Relaxed point defects in SrPdO3 (Cmcm)

Each is one defect in a periodic cell, named by the atoms that it adds and removes. Nearby atoms may have rearranged, and its site needn't be the most stable one. Unless it was free, the lattice is the bulk crystal's, which may come from another functional.

Sr in place of one O atom (O35Pd12Sr13, charge -2), loosely relaxed in r2SCAN:
60
Lattice="-9.5001 0 0 0 -10.2133 0 -4.75 -5.1066 7.5817" pbc="T T T"
Pd -7.907 -5.092 0.009
Pd -6.338 -0.009 0.004
Pd -4.788 -5.084 0.082
O -7.848 -8.883 0.296
O -4.808 -8.94 0.307
O -1.464 -8.813 0.322
O -9.476 -3.834 0.326
O -3.193 -3.87 0.369
O -6.356 -3.816 0.406
O -6.436 -10.906 1.893
O -3.295 -10.907 1.871
Sr -10.591 -10.54 1.872
Sr -6.352 -7.682 1.896
Sr -3.182 -7.649 1.866
Sr -9.462 -7.522 1.909
O -4.773 -5.942 1.894
O -7.891 -5.777 1.904
O -1.602 -5.766 1.897
Sr -1.648 -3.072 1.906
Sr -7.921 -2.614 1.897
Sr -4.794 -2.516 1.898
O -3.213 -3.862 3.418
O -6.38 -3.816 3.386
O -11.082 -8.891 3.492
O -7.879 -8.901 3.509
O -4.814 -8.904 3.47
O -9.491 -3.861 3.48
Pd -4.792 -5.078 3.7
Pd -6.333 -10.201 3.786
Pd -3.204 -10.203 3.849
Pd -7.91 -5.104 3.8
Pd -11.104 -5.153 3.858
Pd -9.347 -10.202 4.023
O -10.98 -11.544 4.076
O -7.848 -11.541 4.085
O -4.763 -11.465 4.129
O -3.224 -6.355 4.131
O -6.338 -6.338 4.127
O -9.467 -6.386 4.167
O -4.784 -4.196 5.399
Sr -12.649 -12.713 5.645
Sr -9.507 -12.775 5.703
Sr -6.348 -12.724 5.692
O -12.678 -9.503 5.721
O -6.343 -9.512 5.669
Sr -11.112 -7.65 5.689
Sr -7.907 -7.616 5.75
Sr -4.758 -7.644 5.674
O -11.11 -4.412 5.714
O -7.902 -4.378 5.663
O -9.521 -9.325 5.957
O -7.999 -11.475 7.234
O -4.742 -11.468 7.232
O -11.084 -11.44 7.245
O -12.615 -6.432 7.28
O -9.602 -6.423 7.254
O -6.234 -6.381 7.259
Pd -14.076 -5.042 7.333
Pd -6.356 -10.252 7.524
Pd -7.962 -5.103 7.507

Sr in place of one O atom (O35Pd12Sr13, charge +3, atomic moments summing to 0.9 μB), loosely relaxed in r2SCAN:
60
Lattice="-9.5001 0 0 0 -10.2133 0 -4.75 -5.1066 7.5817" pbc="T T T"
Pd -6.288 -0.026 0.015
Pd -4.764 -5.129 0.056
O -7.865 -8.973 0.29
O -4.722 -9 0.328
O -1.524 -8.937 0.278
O -9.491 -3.894 0.291
O -3.175 -3.906 0.319
O -6.34 -3.875 0.379
O -6.437 -10.933 1.894
O -3.114 -10.943 1.898
Sr -10.391 -10.555 1.907
Sr -6.327 -7.697 1.894
Sr -3.157 -7.64 1.891
Sr -9.459 -7.476 1.891
O -4.751 -5.874 1.877
O -7.864 -5.771 1.889
O -1.605 -5.76 1.885
Sr -1.656 -3.075 1.882
Sr -7.879 -2.733 1.888
Sr -4.753 -2.515 1.896
O -6.344 -3.865 3.407
O -7.871 -8.97 3.509
O -4.724 -8.995 3.464
O -11.029 -8.931 3.526
O -9.493 -3.885 3.49
O -3.173 -3.897 3.452
Pd -4.757 -5.121 3.713
Pd -6.286 -10.234 3.778
Pd -3.148 -10.218 3.85
Pd -11.082 -5.15 3.844
Pd -7.894 -5.125 3.798
O -10.987 -11.461 4.146
O -7.893 -11.481 4.09
O -4.713 -11.471 4.107
O -9.478 -6.373 4.148
O -6.315 -6.364 4.101
O -3.191 -6.363 4.135
Pd -9.328 -10.151 4.2
O -4.795 -4.255 5.419
Sr -9.5 -12.859 5.72
Sr -12.626 -12.722 5.658
Sr -6.346 -12.713 5.662
O -6.379 -9.552 5.663
O -12.633 -9.52 5.699
Sr -4.757 -7.727 5.655
Sr -11.116 -7.578 5.703
Sr -7.875 -7.59 5.716
O -11.124 -4.458 5.71
O -7.866 -4.426 5.68
O -9.568 -9.34 5.946
O -7.948 -11.472 7.219
O -4.731 -11.482 7.214
Pd -4.584 -5.055 7.209
O -11.07 -11.475 7.262
O -12.641 -6.389 7.288
O -9.465 -6.37 7.27
O -6.248 -6.365 7.253
Pd -6.334 -10.261 7.515
Pd -7.897 -5.116 7.534
Pd -12.647 -10.235 7.565

Sr in place of one O atom (O35Pd12Sr13, charge +1, atomic moments summing to 0.9 μB), loosely relaxed in r2SCAN:
60
Lattice="-9.5001 0 0 0 -10.2133 0 -4.75 -5.1066 7.5817" pbc="T T T"
Pd -6.319 -0.01 0.009
Pd -4.786 -5.091 0.075
O -4.767 -8.963 0.319
O -7.877 -8.936 0.274
O -1.564 -8.89 0.296
O -9.514 -3.869 0.305
O -3.192 -3.874 0.349
O -6.365 -3.843 0.39
O -6.446 -10.907 1.892
O -3.187 -10.92 1.895
Sr -10.469 -10.518 1.903
Sr -6.354 -7.691 1.896
Sr -3.185 -7.632 1.886
Sr -9.48 -7.486 1.895
O -4.78 -5.901 1.889
O -7.894 -5.766 1.892
O -1.616 -5.755 1.888
Sr -1.667 -3.041 1.892
Sr -7.909 -2.679 1.89
Sr -4.784 -2.5 1.898
O -3.197 -3.872 3.437
O -6.371 -3.836 3.398
O -4.771 -8.957 3.472
O -11.084 -8.89 3.505
O -7.884 -8.93 3.52
O -9.512 -3.865 3.483
Pd -4.785 -5.091 3.709
Pd -6.322 -10.22 3.784
Pd -3.187 -10.199 3.849
Pd -11.11 -5.136 3.843
Pd -7.917 -5.106 3.796
O -11.001 -11.473 4.12
O -7.886 -11.521 4.067
O -4.752 -11.47 4.116
O -9.5 -6.361 4.148
O -6.337 -6.339 4.11
O -3.222 -6.345 4.136
Pd -9.345 -10.162 4.153
O -4.805 -4.202 5.412
Sr -9.518 -12.809 5.713
Sr -12.646 -12.705 5.652
Sr -6.369 -12.704 5.676
O -12.659 -9.503 5.704
O -6.375 -9.531 5.671
Sr -4.77 -7.69 5.66
Sr -11.126 -7.591 5.695
Sr -7.893 -7.583 5.721
O -11.125 -4.431 5.704
O -7.9 -4.401 5.678
O -9.545 -9.29 5.964
O -7.976 -11.45 7.227
O -4.756 -11.468 7.221
Pd -4.593 -5.059 7.241
O -11.086 -11.447 7.258
O -12.633 -6.419 7.303
O -9.504 -6.365 7.26
O -6.256 -6.368 7.267
Pd -6.362 -10.243 7.524
Pd -7.93 -5.095 7.533
Pd -12.668 -10.213 7.573

Sr in place of one O atom (O35Pd12Sr13, charge -1, atomic moments summing to 2.8 μB), loosely relaxed in r2SCAN:
60
Lattice="-9.5001 0 0 0 -10.2133 0 -4.75 -5.1066 7.5817" pbc="T T T"
Pd -4.783 -5.093 0.071
O -4.817 -8.954 0.315
O -7.854 -8.885 0.273
O -1.397 -8.809 0.319
O -9.507 -3.865 0.316
O -3.203 -3.869 0.362
O -6.361 -3.836 0.386
O -6.482 -10.889 1.896
O -3.276 -10.915 1.898
Sr -10.584 -10.52 1.901
Sr -6.359 -7.681 1.883
Sr -3.18 -7.672 1.889
Sr -9.444 -7.501 1.91
O -4.765 -5.918 1.879
O -7.88 -5.751 1.892
O -1.61 -5.774 1.89
Sr -1.661 -3.047 1.901
Sr -7.92 -2.647 1.888
Sr -4.808 -2.497 1.903
O -3.202 -3.876 3.423
O -6.37 -3.821 3.399
O -10.999 -8.883 3.511
O -7.875 -8.882 3.523
O -4.882 -8.865 3.466
O -9.492 -3.864 3.474
Pd -4.789 -5.094 3.7
Pd -6.338 -10.195 3.794
Pd -11.102 -5.148 3.843
Pd -7.908 -5.098 3.799
Pd -3.215 -10.203 3.852
O -10.888 -11.567 4.083
O -7.864 -11.531 4.105
O -4.826 -11.48 4.122
Pd -9.331 -10.178 4.086
O -3.224 -6.362 4.123
O -6.338 -6.334 4.118
O -9.481 -6.357 4.16
O -4.769 -4.236 5.412
Sr -12.635 -12.695 5.614
Sr -9.492 -12.81 5.714
Sr -6.344 -12.734 5.693
O -12.683 -9.504 5.703
O -6.377 -9.509 5.686
Sr -4.773 -7.66 5.661
Sr -11.129 -7.635 5.677
O -11.117 -4.424 5.695
O -7.886 -4.405 5.68
Sr -7.909 -7.571 5.752
O -9.52 -9.333 5.944
O -7.968 -11.462 7.239
O -4.73 -11.465 7.219
O -11.082 -11.441 7.237
O -9.638 -6.454 7.26
O -12.641 -6.422 7.272
O -6.227 -6.38 7.283
Pd -4.585 -5.03 7.314
Pd -6.354 -10.25 7.529
Pd -7.956 -5.11 7.531
Pd -12.663 -10.207 7.569
Pd -11.088 -5.122 7.58

Pd in place of one O atom (O35Pd13Sr12, charge +2), loosely relaxed in r2SCAN:
60
Lattice="-9.5001 0 0 0 -10.2133 0 -4.75 -5.1066 7.5817" pbc="T T T"
Pd -6.326 -10.183 0.004
Pd -4.769 -5.112 0.015
O -7.879 -8.906 0.292
O -4.76 -8.926 0.288
O -1.585 -8.884 0.275
O -9.494 -3.892 0.297
O -3.187 -3.895 0.299
O -6.356 -3.852 0.359
O -6.346 -10.883 1.892
O -3.214 -10.837 1.898
Pd -1.198 -10.773 1.894
Sr -9.499 -7.606 1.893
Sr -6.334 -7.646 1.899
Sr -3.169 -7.615 1.899
O -7.914 -5.798 1.893
O -4.757 -5.82 1.891
O -1.592 -5.783 1.892
Sr -1.637 -3.134 1.898
Sr -4.777 -2.56 1.895
Sr -7.961 -2.531 1.898
O -6.356 -3.849 3.431
O -11.088 -8.879 3.526
O -7.886 -8.9 3.501
O -4.765 -8.924 3.505
O -9.494 -3.89 3.497
O -3.192 -3.892 3.492
Pd -6.33 -10.185 3.787
Pd -7.912 -5.122 3.791
Pd -4.767 -5.116 3.773
Pd -3.211 -10.15 3.852
Pd -9.433 -10.112 3.903
Pd -11.087 -5.156 3.858
O -11.036 -11.404 3.963
O -7.92 -11.431 4.08
O -4.747 -11.438 4.101
O -6.33 -6.352 4.147
O -9.488 -6.38 4.15
O -3.188 -6.371 4.153
Sr -6.334 -12.726 5.637
O -4.746 -4.334 5.572
Sr -12.649 -12.734 5.656
Sr -9.496 -12.749 5.666
O -12.652 -9.493 5.71
O -6.334 -9.513 5.675
Sr -11.085 -7.622 5.736
Sr -7.895 -7.619 5.717
Sr -4.747 -7.643 5.711
O -11.081 -4.408 5.702
O -7.895 -4.383 5.666
O -9.484 -9.438 5.799
O -11.082 -11.456 7.227
O -7.944 -11.479 7.225
O -4.739 -11.486 7.219
O -12.665 -6.327 7.292
O -9.497 -6.329 7.266
O -6.287 -6.296 7.405
Pd -7.957 -15.259 7.52
Pd -14.171 -15.225 7.47
Pd -6.34 -10.268 7.512
Pd -12.665 -10.227 7.58

Pd in place of one O atom (O35Pd13Sr12, charge +4), loosely relaxed in r2SCAN:
60
Lattice="-9.5001 0 0 0 -10.2133 0 -4.75 -5.1066 7.5817" pbc="T T T"
Pd -6.34 -10.196 0.003
O -1.501 -1.213 0.066
O -7.872 -8.909 0.271
O -4.788 -8.931 0.254
O -9.483 -3.895 0.298
O -6.336 -3.853 0.32
O -3.174 -3.895 0.3
O -1.559 -9.003 0.448
O -6.388 -10.891 1.893
O -3.445 -10.781 1.894
Pd -1.403 -10.361 1.898
Sr -6.331 -7.64 1.9
Sr -9.442 -7.494 1.896
Sr -3.213 -7.531 1.899
O -7.851 -5.756 1.891
O -4.797 -5.765 1.89
O -1.594 -5.764 1.891
Sr -1.62 -3.038 1.893
Sr -7.932 -2.61 1.895
Sr -4.786 -2.609 1.895
O -11.059 -8.995 3.352
O -7.873 -8.908 3.524
O -4.786 -8.927 3.538
O -9.486 -3.891 3.493
O -6.336 -3.853 3.468
O -3.176 -3.892 3.49
O -10.996 -11.422 3.72
Pd -6.337 -10.195 3.79
Pd -3.288 -10.18 3.849
Pd -11.076 -5.147 3.847
Pd -7.897 -5.119 3.806
Pd -4.748 -5.124 3.79
Pd -9.373 -10.142 3.915
O -7.902 -11.45 4.078
O -4.772 -11.449 4.115
O -9.478 -6.378 4.155
O -6.315 -6.357 4.17
O -3.173 -6.378 4.154
Sr -9.486 -12.784 5.646
Sr -12.629 -12.746 5.647
O -4.748 -4.375 5.602
Sr -6.323 -12.722 5.66
O -12.604 -9.515 5.688
O -6.336 -9.527 5.679
Sr -4.744 -7.675 5.732
Sr -11.08 -7.614 5.701
Sr -7.88 -7.631 5.727
O -11.082 -4.422 5.699
O -7.843 -4.412 5.689
O -9.494 -9.474 5.773
O -11.066 -11.462 7.201
O -7.926 -11.487 7.224
O -4.729 -11.485 7.216
O -12.66 -6.341 7.298
O -9.528 -6.342 7.256
Pd -6.327 -10.257 7.523
Pd -8.041 -5.074 7.527
Pd -14.125 -5.036 7.463
Pd -12.647 -10.225 7.562
Pd -9.502 -10.226 7.58

Pd in place of one O atom (O35Pd13Sr12, charge -2), loosely relaxed in r2SCAN:
60
Lattice="-9.5001 0 0 0 -10.2133 0 -4.75 -5.1066 7.5817" pbc="T T T"
Pd -7.783 -5.137 0.006
Pd -1.635 -5.165 0.058
O -4.751 -8.926 0.243
O -7.936 -8.926 0.303
O -1.587 -8.923 0.303
O -3.227 -3.9 0.34
O -6.227 -3.834 0.327
O -9.024 -3.652 0.406
Sr -1.726 -2.281 1.798
O -9.482 -10.853 1.877
O -6.162 -10.771 1.886
O -3.274 -10.791 1.864
Sr -3.224 -7.751 1.905
Sr -9.498 -7.678 1.896
Sr -6.305 -7.748 1.907
O -1.719 -5.959 1.938
O -7.792 -5.902 1.9
O -4.771 -5.878 1.899
Sr -4.728 -2.632 1.909
Sr -7.714 -2.305 1.881
Pd -9.658 -4.326 2.254
O -11.084 -8.955 3.472
O -7.928 -8.954 3.482
O -4.764 -8.967 3.548
O -6.28 -3.856 3.454
O -3.226 -3.905 3.465
Pd -9.504 -10.205 3.805
Pd -6.329 -10.2 3.834
Pd -3.176 -10.204 3.81
Pd -11.2 -5.247 3.835
Pd -4.773 -5.192 3.81
Pd -7.833 -5.146 3.773
O -11.078 -11.48 4.091
O -7.929 -11.471 4.128
O -4.751 -11.469 4.136
O -9.492 -6.369 4.114
O -3.372 -6.58 4.196
O -6.213 -6.545 4.17
Sr -9.541 -12.797 5.592
O -7.94 -4.358 5.617
Sr -12.688 -12.762 5.674
Sr -6.36 -12.703 5.732
O -12.603 -9.551 5.703
O -6.367 -9.551 5.746
O -9.508 -9.54 5.695
Sr -11.091 -7.651 5.691
Sr -7.912 -7.667 5.672
O -11.086 -4.4 5.654
O -4.785 -4.392 5.672
Sr -4.753 -7.749 5.799
O -8.148 -11.716 7.229
O -11.049 -11.589 7.22
O -12.661 -6.303 7.231
O -9.491 -6.338 7.214
O -6.348 -6.32 7.194
O -4.701 -11.435 7.303
Pd -11.074 -15.274 7.536
Pd -4.754 -15.281 7.541
Pd -7.937 -5.057 7.51
Pd -9.501 -10.299 7.575

Pd in place of one O atom (O35Pd13Sr12, charge +1, atomic moments summing to 1 μB), loosely relaxed in r2SCAN:
60
Lattice="-9.5001 0 0 0 -10.2133 0 -4.75 -5.1066 7.5817" pbc="T T T"
Pd -6.332 -10.184 -0.001
Pd -7.919 -5.119 0.003
Pd -4.771 -5.102 0.042
O -7.89 -8.902 0.284
O -4.758 -8.93 0.299
O -1.594 -8.875 0.25
O -9.498 -3.886 0.301
O -3.187 -3.891 0.32
O -6.364 -3.849 0.38
O -6.365 -10.877 1.893
Pd -10.493 -10.807 1.899
O -3.118 -10.844 1.894
Sr -6.343 -7.658 1.897
Sr -9.504 -7.637 1.894
Sr -3.168 -7.636 1.897
O -4.761 -5.867 1.89
O -7.932 -5.81 1.892
O -1.586 -5.793 1.891
Sr -1.647 -3.101 1.895
Sr -7.957 -2.532 1.897
Sr -4.768 -2.521 1.896
O -6.365 -3.845 3.411
O -11.096 -8.876 3.542
O -7.896 -8.899 3.507
O -4.762 -8.927 3.493
O -9.502 -3.886 3.49
O -3.19 -3.89 3.469
Pd -4.77 -5.106 3.743
Pd -6.335 -10.183 3.793
Pd -3.191 -10.16 3.84
Pd -7.919 -5.119 3.785
Pd -9.453 -10.111 3.938
Pd -11.091 -5.157 3.851
O -11.053 -11.422 4.015
O -7.923 -11.436 4.091
O -4.746 -11.439 4.096
O -9.492 -6.381 4.15
O -3.192 -6.367 4.144
O -6.335 -6.347 4.133
O -4.754 -4.31 5.516
Sr -12.657 -12.734 5.65
Sr -6.344 -12.733 5.627
Sr -9.502 -12.742 5.676
O -12.668 -9.494 5.71
O -6.332 -9.507 5.681
Sr -11.091 -7.627 5.746
Sr -7.899 -7.615 5.722
Sr -4.751 -7.631 5.7
O -11.083 -4.404 5.697
O -7.917 -4.387 5.666
O -9.488 -9.405 5.856
O -11.087 -11.453 7.237
O -7.946 -11.47 7.232
O -4.746 -11.486 7.22
O -12.671 -6.33 7.283
O -9.497 -6.332 7.276
Pd -4.696 -15.221 7.441
O -6.303 -6.314 7.362
Pd -7.937 -15.266 7.535
Pd -6.342 -10.262 7.521

Pd in place of one O atom (O35Pd13Sr12, charge +3, atomic moments summing to 0.9 μB), loosely relaxed in r2SCAN:
60
Lattice="-9.5001 0 0 0 -10.2133 0 -4.75 -5.1066 7.5817" pbc="T T T"
Pd -6.338 -10.199 -0.001
Pd -4.756 -5.119 0.023
O -7.9 -8.942 0.289
O -4.767 -8.945 0.281
O -9.49 -3.89 0.306
O -6.345 -3.859 0.345
O -3.179 -3.899 0.32
O -1.543 -9.05 0.441
O -6.385 -10.893 1.889
O -3.34 -10.831 1.881
Pd -1.323 -10.412 1.949
Sr -6.333 -7.656 1.888
Sr -3.197 -7.568 1.905
Sr -9.456 -7.531 1.907
O -7.869 -5.774 1.893
O -4.783 -5.801 1.899
O -1.592 -5.773 1.892
Sr -1.635 -2.993 1.867
Sr -7.947 -2.575 1.895
Sr -4.791 -2.584 1.893
O -11.091 -8.902 3.489
O -7.865 -8.891 3.523
O -4.775 -8.935 3.52
O -9.497 -3.87 3.481
O -3.176 -3.875 3.476
O -6.344 -3.838 3.453
O -10.985 -11.407 3.806
Pd -6.332 -10.192 3.789
Pd -11.081 -5.133 3.836
Pd -7.903 -5.104 3.793
Pd -4.755 -5.113 3.777
Pd -3.257 -10.173 3.861
Pd -9.387 -10.106 3.943
O -4.76 -11.454 4.11
O -7.91 -11.436 4.081
O -9.48 -6.361 4.147
O -3.178 -6.363 4.145
O -6.322 -6.345 4.141
O -4.743 -4.361 5.589
Sr -12.636 -12.754 5.659
Sr -9.49 -12.772 5.662
Sr -6.324 -12.721 5.655
O -12.625 -9.51 5.707
O -6.334 -9.531 5.681
Sr -4.751 -7.668 5.707
Sr -11.08 -7.613 5.713
Sr -7.879 -7.624 5.719
O -11.076 -4.413 5.696
O -7.864 -4.393 5.678
O -9.479 -9.452 5.819
O -11.076 -11.462 7.213
O -7.925 -11.49 7.236
O -4.738 -11.49 7.226
O -9.519 -6.341 7.245
O -12.659 -6.357 7.275
O -6.311 -6.367 7.367
Pd -4.665 -5.08 7.443
Pd -6.332 -10.256 7.534
Pd -7.998 -5.097 7.51
Pd -12.657 -10.226 7.577

Pd in place of one O atom (O35Pd13Sr12, charge -1, atomic moments summing to 0.9 μB), loosely relaxed in r2SCAN:
60
Lattice="-9.5001 0 0 0 -10.2133 0 -4.75 -5.1066 7.5817" pbc="T T T"
Pd -7.824 -5.15 0.01
Pd -4.747 -5.164 0
Pd -1.612 -5.154 0.014
O -7.919 -8.933 0.294
O -4.752 -8.92 0.256
O -1.585 -8.929 0.292
O -6.272 -3.854 0.331
O -3.212 -3.876 0.328
O -9.203 -3.754 0.413
Sr -7.75 -2.328 1.844
Sr -1.732 -2.283 1.805
O -9.488 -10.853 1.871
O -6.192 -10.795 1.883
O -3.272 -10.789 1.873
Sr -9.497 -7.695 1.898
Sr -6.305 -7.74 1.913
Sr -3.207 -7.735 1.908
O -7.818 -5.908 1.902
O -4.764 -5.866 1.894
O -1.68 -5.935 1.93
Sr -4.739 -2.623 1.909
Pd -9.655 -4.295 2.389
O -11.086 -8.957 3.478
O -7.922 -8.964 3.479
O -4.754 -8.974 3.538
O -6.285 -3.861 3.451
O -3.221 -3.905 3.465
Pd -9.501 -10.208 3.799
Pd -6.325 -10.21 3.819
Pd -3.175 -10.206 3.814
Pd -7.825 -5.163 3.787
Pd -4.77 -5.181 3.802
Pd -11.207 -5.258 3.859
O -11.079 -11.476 4.097
O -7.927 -11.479 4.106
O -4.745 -11.474 4.127
O -9.492 -6.378 4.128
O -3.354 -6.556 4.187
O -6.215 -6.527 4.17
Sr -9.52 -12.761 5.627
O -7.947 -4.366 5.621
Sr -12.675 -12.769 5.662
Sr -6.342 -12.732 5.695
O -12.628 -9.554 5.714
O -6.347 -9.554 5.726
O -9.498 -9.541 5.693
Sr -11.083 -7.675 5.694
Sr -7.911 -7.667 5.673
O -11.061 -4.401 5.652
O -4.769 -4.4 5.667
Sr -4.75 -7.725 5.782
O -11.052 -11.554 7.233
O -8.052 -11.611 7.237
O -12.653 -6.306 7.216
O -9.498 -6.333 7.22
O -6.348 -6.312 7.197
O -4.7 -11.475 7.281
Pd -11.071 -15.277 7.536
Pd -7.938 -15.268 7.516
Pd -4.75 -15.281 7.537

One Sr vacancy (O72Pd24Sr23, charge -2), relaxed in r2SCAN:
119
Lattice="9.5001 0 -7.5817 9.5001 0 7.5817 0 -10.2133 -7.5817" pbc="T T T"
O 7.917 -9.012 -11.659
O 11.086 -9.012 -11.659
O 9.499 -6.289 -11.002
O 3.168 -9.52 -9.477
O 6.328 -9.52 -9.477
O 9.498 -9.525 -9.483
O 12.668 -9.52 -9.477
O 15.828 -9.52 -9.477
Sr 7.925 -7.648 -9.508
Sr 11.068 -7.648 -9.509
O 7.91 -4.406 -9.457
O 11.086 -4.406 -9.457
Sr 9.497 -2.537 -9.455
O 6.319 -6.373 -7.907
O 9.499 -6.37 -7.899
O 12.68 -6.373 -7.906
Pd 6.328 -10.205 -7.585
Pd 9.501 -10.198 -7.585
Pd 12.673 -10.205 -7.585
Pd 7.909 -5.118 -7.574
Pd 11.092 -5.118 -7.574
Pd 9.5 -0.01 -7.563
O 1.586 -9.012 -7.295
O 4.724 -8.956 -7.26
O 14.279 -8.955 -7.26
O 17.417 -9.012 -7.294
O 7.911 -8.939 -7.263
O 11.092 -8.939 -7.263
O 6.321 -3.863 -7.244
O 9.501 -3.865 -7.241
O 12.681 -3.862 -7.244
Sr 6.247 -7.672 -5.686
Sr 9.504 -7.67 -5.686
Sr 12.762 -7.671 -5.686
Sr 2.825 -7.633 -5.686
Sr 16.184 -7.63 -5.686
O 4.664 -5.824 -5.686
O 7.891 -5.829 -5.686
O 11.115 -5.828 -5.686
O 14.342 -5.822 -5.686
Sr 7.915 -2.572 -5.686
Sr 11.092 -2.572 -5.686
O 9.502 -0.729 -5.686
O 4.724 -8.956 -4.113
O 14.279 -8.955 -4.113
O 7.911 -8.939 -4.11
O 11.092 -8.939 -4.11
O 6.322 -3.863 -4.129
O 9.502 -3.866 -4.131
O 12.682 -3.862 -4.128
O 3.175 -3.824 -4.121
O 15.828 -3.823 -4.121
Pd 6.328 -10.205 -3.788
Pd 9.501 -10.198 -3.787
Pd 12.673 -10.205 -3.788
Pd 1.561 -5.063 -3.794
Pd 4.728 -5.112 -3.799
Pd 7.909 -5.118 -3.798
Pd 11.092 -5.118 -3.798
Pd 14.272 -5.111 -3.799
Pd 17.44 -5.063 -3.793
Pd 6.337 -0.015 -3.787
Pd 9.5 -0.01 -3.809
Pd 12.664 -0.016 -3.786
O 6.319 -6.373 -3.465
O 9.499 -6.37 -3.473
O 12.68 -6.373 -3.466
O 3.132 -6.347 -3.465
O 15.866 -6.347 -3.467
O 4.728 -1.271 -3.462
O 7.908 -1.285 -3.47
O 11.09 -1.286 -3.47
O 14.27 -1.273 -3.464
O 9.498 -9.525 -1.889
Sr 4.747 -7.652 -1.896
Sr 14.247 -7.652 -1.895
Sr 7.925 -7.648 -1.864
Sr 11.068 -7.648 -1.863
O 4.748 -4.421 -1.895
O 7.909 -4.405 -1.915
O 11.086 -4.406 -1.915
O 14.248 -4.421 -1.895
Sr 3.167 -2.552 -1.891
Sr 6.327 -2.552 -1.901
Sr 12.667 -2.552 -1.9
Sr 15.827 -2.552 -1.89
Sr 9.497 -2.537 -1.918
O 9.499 -6.288 -0.371
O 6.366 -6.347 -0.324
O 12.633 -6.347 -0.325
O 1.591 -1.286 -0.32
O 4.771 -1.273 -0.327
O 14.229 -1.271 -0.328
O 17.408 -1.286 -0.32
O 7.917 -1.247 -0.33
O 11.082 -1.247 -0.33
Pd 4.772 -5.112 0.008
Pd 7.939 -5.062 0.002
Pd 11.061 -5.063 0.003
Pd 14.229 -5.112 0.009
Pd 3.164 -0.016 -0.004
Pd 15.837 -0.015 -0.004
O 6.328 -3.823 0.331
O 9.502 -3.782 0.306
O 12.675 -3.824 0.33
O 8.024 -5.686 1.896
O 10.989 -5.688 1.896
Sr 4.759 -2.55 1.896
Sr 14.249 -2.551 1.896
Sr 7.919 -2.543 1.896
Sr 11.09 -2.542 1.896
O 3.163 -0.705 1.896
O 6.335 -0.679 1.896
O 9.504 -0.675 1.896
O 12.672 -0.679 1.896
O 15.842 -0.705 1.896
O 9.502 -3.782 3.486
O 7.917 -1.247 4.121
O 11.082 -1.246 4.122
